Relaxed structures: amorphous Zr68Al17Si15 oxide

A learned potential made each cell by melting and quenching, and DFT then relaxed it at 0 K.

A cell of the glass, with its volume free (Al6O65Si5Zr23), relaxed in r2SCAN+rVV10:
99
Lattice="10.5435 0 0 0 10.5435 0 0 0 10.5435" pbc="T T T"
Zr 4.566 0.641 0.07
O 8.61 10.03 0.232
O 1.1 3.734 0.318
Al 1.871 7.787 0.259
Al 9.232 8.375 0.42
O 7.938 4.512 0.532
Al 5.519 7.766 0.473
O 3.616 4.852 0.631
O 5.998 6.008 0.785
O 3.756 7.557 0.794
Zr 5.703 3.907 0.877
O 1.48 1.329 1.254
O 9.235 2.104 1.435
O 3.5 10.123 1.422
Zr 7.601 0.803 1.479
Zr 2.455 3.138 1.643
Si 3.488 6.175 1.582
O 1.063 8.874 1.637
O 1.915 6.406 1.897
O 9.021 7.651 2.043
Al 1.86 10.368 1.998
O 5.636 0.658 2.252
Zr 8.713 4.014 2.266
O 5.839 8.324 2.311
O 6.912 2.919 2.405
O 4.382 3.152 2.445
O 10.22 5.364 2.833
O 4.346 5.837 2.898
Zr 0.359 7.332 2.902
O 8.15 10.094 3.029
Zr 7.38 7.297 3.159
Zr 4.431 9.644 3.205
O 1.478 3.236 3.437
O 7.384 5.365 3.376
O 2.414 0.186 3.636
Zr 5.468 2.328 3.966
O 3.476 7.984 3.971
O 10.111 0.985 4.236
O 10.191 8.841 4.177
Si 9.239 10.131 4.213
O 9.139 3.669 4.404
Si 3.992 6.484 4.368
Zr 0.537 4.752 4.656
O 5.071 0.224 4.752
O 7.271 1.682 4.805
O 0.79 6.772 4.786
Zr 1.832 1.707 4.886
O 3.616 2.577 5.025
O 8.116 7.274 5.024
Al 8.945 2.089 5.051
O 3.081 5.33 5.107
O 5.41 6.687 5.195
O 5.698 4.009 5.341
Zr 7.411 5.241 5.651
O 8.448 10.055 5.656
O 0.867 3.266 6.002
Al 4.027 4.081 6.13
Zr 6.488 0.219 6.207
O 9.642 5.456 6.167
Zr 9.905 7.739 6.159
O 0.372 9.542 6.53
O 9.43 1.865 6.709
O 2.171 0.806 6.752
O 3.413 8.268 6.891
O 6.027 9.025 7.146
O 5.822 1.792 7.171
O 7.858 3.88 7.222
Zr 4.96 7.107 7.283
O 6.957 6.24 7.368
Zr 9.951 3.821 7.542
Zr 9.604 0.053 7.643
O 3.535 3.05 7.56
O 3.987 5.353 7.629
O 0.698 7.406 7.736
Zr 2.053 9.276 7.8
O 8.844 8.62 7.858
Si 2.778 1.684 7.981
O 7.595 0.38 8.222
O 1.038 4.891 8.166
Zr 7.062 2.494 8.526
O 3.616 0.539 8.769
O 1.602 2.445 8.834
O 9.44 5.624 8.932
Zr 7.107 9.007 8.871
Si 0.441 6.35 8.988
O 0.306 0.261 9.141
O 9.162 2.657 9.144
Zr 2.764 4.387 9.141
O 5.635 7.341 9.206
O 6.027 4.107 9.353
Zr 7.361 5.761 9.441
O 2.328 8.977 9.651
O 1.973 6.264 9.756
Zr 0.112 1.934 10.335
O 0.058 7.487 10.294
O 7.816 7.602 10.257
O 5.798 9.545 10.441
O 6.422 1.753 10.473
O 3.839 2.575 10.542

A cell of the glass, with its volume free (Al6O67Si5Zr24), relaxed in r2SCAN+rVV10:
102
Lattice="10.7489 0 0 0 10.7489 0 0 0 10.7489" pbc="T T T"
O 0.815 0.005 0.006
Zr 0.419 2.228 0.012
O 9.254 1.718 0.053
O 3.093 5.79 0.107
O 3.762 8.539 0.335
Al 4.431 1.776 0.372
O 6.35 8.727 0.523
Zr 0.148 5.881 0.659
O 5.821 5.279 0.91
O 4.326 0.142 1.013
O 7.431 0.384 1.032
Zr 10.503 9.388 1.202
O 7.467 3.366 1.306
Zr 2.912 4.091 1.251
O 9.006 5.915 1.401
O 1.936 2.139 1.477
Si 7.085 9.652 1.642
O 4.503 2.856 1.699
O 10.303 3.119 1.811
O 8.439 8.847 2.115
Zr 8.606 1.984 2.22
O 1.284 5.029 2.195
Zr 3.911 9.323 2.279
O 1.806 9.531 2.289
O 0.052 7.594 2.382
O 10.392 0.334 2.53
Zr 5.937 4.05 2.592
O 4.321 7.316 2.553
O 6.029 9.891 2.891
Zr 1.759 0.83 3.081
O 3.978 4.84 3.051
Zr 8.796 7.022 3.151
O 6.511 2.303 3.392
O 7.303 5.289 3.46
Zr 0.195 3.99 3.621
O 3.638 0.421 3.681
O 8.161 0.506 3.736
Si 3.959 6.318 3.782
Al 6.398 0.644 3.859
O 9.134 3.219 4.085
Zr 1.212 8.334 4.066
O 9.946 5.68 4.179
O 2.359 6.41 4.338
O 1.256 2.351 4.366
O 3.19 8.811 4.429
O 9.89 8.604 4.485
O 1.045 10.326 4.719
Zr 9.733 10.693 4.818
O 7.899 7.013 5.025
O 4.891 6.32 5.065
Zr 8.22 4.834 5.236
O 5.81 0.322 5.438
Zr 3.878 10.322 5.643
O 1.154 4.546 5.725
Si 1.807 6.04 5.893
O 0.771 7.321 6.009
O 10.183 1.393 6.197
O 5.134 8.724 6.249
O 8.545 9.84 6.231
Zr 9.205 7.76 6.326
Zr 1.228 2.456 6.548
O 2.774 1.097 6.558
O 7.901 3.142 6.563
O 6.572 5.203 6.736
O 9.305 5.709 6.84
O 3.025 6.126 6.974
Zr 5.207 6.812 7.03
Zr 6.626 9.944 7.05
O 5.358 2.907 7.296
Al 9.146 2.167 7.407
Si 6.681 3.764 7.514
O 7.278 7.948 7.453
O 2.593 3.385 7.725
O 4.775 10.694 7.707
O 10.383 3.388 7.83
Al 10.201 5.088 8.21
Zr 4.007 1.853 8.25
O 8.285 1.061 8.355
O 9.67 7.918 8.36
O 1.34 9.314 8.445
O 0.956 6.083 8.56
O 0.876 1.36 8.684
O 4.677 5.634 8.823
Zr 2.789 4.976 8.903
Al 0.579 7.823 8.886
O 5.006 8.102 8.881
O 7.227 3.84 9.019
O 6.914 9.994 9.153
Si 1.482 10.698 9.247
Zr 7.914 8.233 9.419
O 3.046 0.276 9.469
O 5.414 1.308 9.766
O 9.57 5.241 9.843
Zr 4.815 9.931 9.839
O 7.024 6.589 9.947
Al 8.172 0.477 10.008
O 3.526 3.056 10.103
O 9.12 9.656 10.422
O 1.168 4.146 10.473
Zr 4.914 6.854 10.616
O 0.434 7.763 10.648
Zr 7.696 4.832 10.677

A cell of the glass, with its volume free (Al6O65Si5Zr23), relaxed in r2SCAN+rVV10:
99
Lattice="10.6243 0 0 0 10.6243 0 0 0 10.6243" pbc="T T T"
O 1.028 0.245 0.099
O 9.164 1.087 0.172
O 9.812 3.446 0.174
Zr 8.748 5.196 0.402
Al 2.737 7.747 0.422
O 1.849 3.336 0.52
O 4.328 4.215 0.49
O 8.458 7.296 0.624
O 3.905 0.615 0.788
O 7.76 9.792 0.961
O 6.634 2.574 1.102
O 5.64 6.348 1.059
Zr 6.321 8.231 1.095
O 2.244 6.283 1.443
Al 2.835 4.54 1.545
O 10.555 8.182 1.529
Al 0.321 3.288 1.7
O 2.528 9.064 1.728
Zr 8.131 1.331 1.868
Zr 5.861 4.381 1.919
Al 8.897 8.738 1.893
O 10.175 5.106 2.03
O 7.685 5.212 2.21
Zr 0.851 10.158 2.318
O 1.008 1.618 2.383
O 5.248 9.006 2.502
O 9.429 10.307 2.716
Zr 3.949 10.426 2.684
O 9.338 2.742 2.761
O 1.607 4.008 2.904
Zr 0.813 6.549 2.94
O 4.054 4.877 2.996
O 7.784 8.237 3.117
O 6.85 0.593 3.218
O 4.019 1.911 3.334
O 6.674 3.489 3.735
Zr 8.648 4.373 3.759
O 0.63 8.407 3.858
O 2.181 10.561 3.896
Zr 2.123 2.25 4.084
O 9.899 6.081 4.378
O 2.265 6.404 4.399
Zr 7.832 9.815 4.412
Si 3.459 5.269 4.517
Zr 5.733 1.916 4.679
O 4.857 10.611 4.788
O 2.899 3.889 5.209
O 9.503 10.361 5.342
O 7.705 5.667 5.374
O 4.686 5.752 5.442
O 3.642 8.477 5.509
Zr 1.706 8.615 5.507
O 6.379 8.668 5.531
O 7.286 1.063 5.629
O 0.609 1.821 5.703
O 8.975 3.317 5.723
Si 9.109 6.452 5.759
Si 4.919 9.375 5.804
O 3.096 1.534 6.057
O 5.37 3.129 6.267
O 8.762 7.879 6.354
Zr 9.096 1.202 6.538
Zr 6.127 5.047 6.659
Si 1.667 1.182 6.751
O 9.962 5.581 6.888
O 1.375 10.211 6.858
Si 9.192 4.141 7.147
O 1.214 7.634 7.186
Zr 3.516 3.193 7.373
O 5.125 9.596 7.419
Zr 7.076 8.392 7.497
O 7.895 10.189 7.544
O 7.76 4.503 7.776
O 2.253 4.642 7.763
O 5.968 6.658 7.984
O 10.11 3.242 8.073
O 1.841 1.907 8.207
O 10.036 0.718 8.444
O 5.041 4.297 8.428
Zr 1.317 6.165 8.512
O 7.875 2.049 8.799
Zr 0.836 9.825 8.925
O 4.258 1.966 9.023
O 2.833 10.227 9.091
O 9.604 8.956 9.418
Zr 4.746 10.047 9.423
Al 9.588 2.272 9.456
O 6.663 8.788 9.499
O 3.087 6.384 9.614
Zr 8.111 10.479 9.553
Zr 6.158 2.712 9.657
Zr 5.01 5.894 9.747
O 10.239 6.041 9.756
O 6.215 0.65 10.002
O 1.282 8.026 9.96
Zr 2.549 1.584 10.301
O 6.883 4.636 10.34
Al 10.143 7.668 10.46
O 4.432 8.326 10.552

A cell of the glass, with its volume free (Al6O67Si5Zr24), relaxed in r2SCAN+rVV10:
102
Lattice="10.8138 0 0 0 10.8138 0 0 0 10.8138" pbc="T T T"
O 5.782 0.743 0.155
O 10.765 4.572 0.273
O 8.627 3.112 0.449
O 0.385 2.047 0.625
O 2.371 6.953 0.584
Si 4.334 1.077 0.799
O 9.432 8.818 0.8
Si 8.016 9.651 0.811
Si 10.162 3.259 1.01
O 1.192 9.155 0.998
O 8.223 0.371 1.243
Zr 4.282 6.147 1.219
O 3.547 10.553 1.249
Zr 7.059 1.959 1.362
Zr 1.509 0.52 1.711
O 5.945 5.351 1.863
O 9.048 5.812 1.879
O 7.063 8.881 1.889
O 4.847 1.883 2.108
O 4.374 8.164 2.199
O 10.111 3.299 2.616
O 10.747 10.773 2.642
Zr 10.751 8.76 2.711
O 2.006 2.128 2.821
Si 5.857 8.573 2.866
O 3.692 5.585 3.171
O 7.037 1.654 3.32
O 1.8 8.029 3.279
Al 3.397 8.925 3.584
O 5.264 9.902 3.63
Zr 5.739 5.073 3.841
Zr 9.402 5.303 3.777
O 9.709 7.39 3.833
O 2.597 10.487 3.763
O 7.646 4.293 3.877
O 0.758 5.054 3.863
O 6.152 7.322 3.869
Zr 4.935 1.181 4.096
Zr 0.819 3.036 4.098
Zr 2.213 6.342 4.398
O 5.081 3.269 4.597
O 10.757 9.469 4.78
Zr 8.163 2.299 4.915
O 9.862 3.304 5.044
O 3.703 7.89 5.034
Al 1.429 10.335 5.109
O 0.906 1.186 5.383
O 6.377 1.19 5.619
O 7.674 8.829 5.589
O 3.923 1.345 5.843
O 5.998 5.619 5.876
O 9.029 6.045 5.932
Zr 9.727 8.08 5.874
O 8.716 0.591 6.042
O 0.87 7.316 5.957
Zr 5.77 7.744 5.954
O 2.904 5.697 6.135
Al 7.064 10.415 6.133
O 1.475 3.435 6.248
O 5.318 9.788 6.285
O 7.462 3.378 6.428
O 2.317 9.711 6.526
Zr 5.427 2.901 6.656
Si 1.103 1.951 6.79
Zr 7.649 5.314 7.235
Zr 2.526 7.619 7.157
Al 2.304 4.529 7.404
Zr 3.901 10.743 7.381
O 3.885 3.806 7.63
O 7.052 7.223 7.62
O 4.512 7.695 7.666
O 2.214 1.275 7.777
O 10.628 1.87 7.79
O 9.949 9.198 7.852
O 7.165 10.307 7.903
Zr 9.076 0.336 8.068
O 5.134 1.51 8.3
O 1.85 6.007 8.309
O 6.202 4.017 8.409
O 7.734 1.623 9.146
O 1.735 3.629 9.08
O 8.543 4.769 9.102
O 1.996 8.527 9.06
Zr 6.128 8.173 9.197
O 4.722 9.942 9.213
Al 6.305 0.37 9.266
Zr 1.11 1.654 9.542
Zr 4.437 3.41 9.556
Al 7.522 3.357 9.581
O 10.22 0.218 9.739
Zr 0.136 9.129 9.867
O 10.649 7.008 10.016
Zr 1.509 5.571 10.201
O 7.279 9.686 10.178
O 1.836 10.75 10.206
O 7.345 7.032 10.306
O 4.712 7.595 10.53
O 3.38 1.961 10.647
O 3.558 4.842 10.644
O 6.134 3.267 10.746
Zr 3.106 8.897 10.735
Zr 8.985 6.104 10.759
